Relaxed structures from a DFT study of the aqueous cleavage of the Si-C bond of Si(OH)3-CH3 (a cluster model of a low-k organosilicate) by water (helped by ethylenediamine); 3 further explicit waters

They can include metastable forms and fragments. Learned potentials proposed many of the starting structures.

The reactants' complex (3 C, 22 H, 2 N, 7 O and 1 Si atoms, singlet), relaxed in B3LYP-D4 in a continuum of water:
35
pbc="F F F"
O 2.541 0.063 1.079
Si 0.988 0.224 1.659
O 0.043 1.043 0.639
O 0.389 -1.311 1.88
C 1.176 1.061 3.31
O 2.694 -1.069 -1.441
N -0.958 -0.17 -1.516
C -1.077 -1.648 -1.395
C -2.248 -2.071 -0.52
N -2.129 -1.598 0.867
O -2.466 1.586 1.278
O 1.355 0.833 -2.892
O 1.128 2.749 -1.017
H 2.627 -0.349 0.186
H -1.495 1.411 1.092
H -0.537 -1.475 1.515
H 0.192 1.192 3.79
H 1.809 0.47 3.992
H 1.633 2.058 3.2
H 2.286 -0.401 -2.044
H 3.606 -1.17 -1.753
H -0.613 0.296 -0.606
H -1.848 0.259 -1.793
H -1.209 -2.061 -2.405
H -0.124 -2.015 -0.992
H -2.261 -3.171 -0.515
H -3.191 -1.74 -0.993
H -2.748 -2.142 1.47
H -2.439 -0.624 0.95
H -2.517 1.724 2.234
H 1.59 1.156 -3.774
H 1.349 1.627 -2.29
H -0.251 0.091 -2.229
H 0.737 2.123 -0.323
H 1.97 3.05 -0.645

The products' complex (3 C, 22 H, 2 N, 7 O and 1 Si atoms, singlet), relaxed in B3LYP-D4 in a continuum of water:
35
pbc="F F F"
O 0.799 1.357 -1.687
Si 0.18 -0.162 -1.777
O 1.16 -1.033 -2.781
O -1.259 -0.065 -2.609
C -3.325 1.331 0.068
O 2.288 -1.599 0.883
N -0.398 0.55 1.869
C -0.054 1.995 1.738
C 1.446 2.25 1.762
N 2.162 1.636 0.635
O 0.016 -0.836 -0.332
O -0.782 -3.34 -0.3
O 0.668 -3.742 -2.586
H 1.328 1.539 -0.839
H 1.031 -2.012 -2.761
H -1.987 0.367 -2.14
H -2.631 1.948 -0.521
H -3.006 0.279 0.024
H -3.312 1.671 1.114
H 1.46 -1.355 0.384
H 2.899 -1.923 0.205
H -1.396 0.438 2.078
H -0.209 -0.013 0.957
H -0.525 2.53 2.574
H -0.505 2.348 0.801
H 1.579 3.341 1.708
H 1.853 1.925 2.738
H 3.072 2.086 0.521
H -4.342 1.426 -0.339
H 0.116 0.11 2.642
H 2.359 0.648 0.826
H -1.736 -3.365 -0.464
H -0.539 -2.362 -0.281
H 0.132 -3.715 -1.752
H 1.462 -4.25 -2.359

An intermediate (3 C, 22 H, 2 N, 7 O and 1 Si atoms, singlet), relaxed in B3LYP-D4 in a continuum of water:
35
pbc="F F F"
O -1.205 -0.211 2.909
Si -1.266 0.645 1.325
O 0.421 0.558 1.183
O -2.219 -0.67 0.811
C -1.975 2.226 2.08
O -1.441 1.286 -0.393
N -0.25 -0.247 -2.279
C 0.862 0.429 -2.999
C 2.088 0.638 -2.126
N 1.827 1.535 -0.994
O 0.585 -2.706 -1.141
O 1.434 -1.952 1.31
O -0.548 -2.764 3.091
H -0.675 0.27 3.559
H 0.938 -2.475 -0.238
H -2.519 -0.561 -0.101
H -1.784 3.122 1.469
H -1.587 2.412 3.095
H -3.071 2.123 2.171
H 2.699 1.71 -0.491
H 1.513 2.448 -1.334
H -1.008 -0.477 -2.931
H 0.065 -1.148 -1.849
H 1.132 -0.193 -3.864
H 0.48 1.39 -3.375
H 2.431 -0.332 -1.731
H 2.888 1.016 -2.79
H 0.826 0.933 0.349
H -1.124 2.195 -0.487
H 1.339 -3.083 -1.619
H 1.105 -1.014 1.29
H 0.814 -2.389 1.938
H -0.68 0.371 -1.521
H -0.847 -1.805 3.024
H -1.247 -3.277 2.659
